Relaxed structures from a DFT study of gaseous GeH3(SMe); name: (methanethiolato)germane

They can include metastable forms and fragments. An ion may have rearranged or come apart. Learned potentials proposed many of the starting structures.

The neutral form of GeH3(SMe) (1 C, 1 Ge, 6 H and 1 S atoms, singlet), relaxed in ωB97X-D3(BJ):
9
pbc="F F F"
Ge 1.407 0.375 0.395
H 2.87 0.389 -0.054
H 0.914 1.799 0.692
H 1.232 -0.486 1.655
C -1.407 -0.404 -0.466
S 0.227 -0.486 -1.253
H -1.678 0.626 -0.231
H -2.128 -0.803 -1.179
H -1.437 -1.01 0.441

The cation of GeH3(SMe) (1 C, 1 Ge, 6 H and 1 S atoms, charge +1, doublet), relaxed in ωB97X-D3(BJ):
9
pbc="F F F"
Ge 1.505 0.405 0.508
H 2.886 0.408 -0.12
H 0.845 1.76 0.719
H 1.256 -0.618 1.606
C -1.432 -0.393 -0.487
S 0.194 -0.468 -1.207
H -1.692 0.662 -0.344
H -2.137 -0.87 -1.166
H -1.425 -0.887 0.489

The anion of GeH3(SMe) (1 C, 1 Ge, 6 H and 1 S atoms, charge -1, doublet), relaxed in ωB97X-D3(BJ):
9
pbc="F F F"
Ge -0.185 -1.417 -0.642
H 0.638 -1.871 0.617
H 0.603 -2.277 -1.791
H -1.486 -2.283 -0.542
C 0.196 1.641 0.475
S -1.312 0.639 0.418
H 0.963 1.162 1.092
H -0.027 2.623 0.902
H 0.608 1.783 -0.528

The neutral form of GeH2(SMe) (1 C, 1 Ge, 5 H and 1 S atoms, doublet), relaxed in ωB97X-D3(BJ):
8
pbc="F F F"
Ge 1.245 -0.724 -0.987
H 2.522 -0.248 -1.708
H 0.049 -0.795 -1.968
C -0.896 0.306 0.958
S 0.801 0.79 0.54
H -1.277 1.046 1.661
H -1.529 0.3 0.071
H -0.915 -0.674 1.433

The cation of GeH2(SMe) (1 C, 1 Ge, 5 H and 1 S atoms, charge +1, singlet), relaxed in ωB97X-D3(BJ):
8
pbc="F F F"
Ge 1.383 -0.016 -1.002
H 0.641 -1.129 -1.719
H 2.753 0.471 -1.426
C -1.09 0.054 0.835
S 0.51 0.909 0.644
H -1.864 0.817 0.78
H -1.247 -0.698 0.065
H -1.087 -0.409 1.821

The anion of GeH2(SMe) (1 C, 1 Ge, 5 H and 1 S atoms, charge -1, singlet), relaxed in ωB97X-D3(BJ):
8
pbc="F F F"
Ge 1.322 0.499 -1.557
H 1.556 -1.011 -1.054
H -0.146 0.163 -2.125
C -0.636 -0.027 0.984
S 0.547 1.258 0.506
H -1.078 0.218 1.956
H -1.43 -0.105 0.238
H -0.134 -0.995 1.052
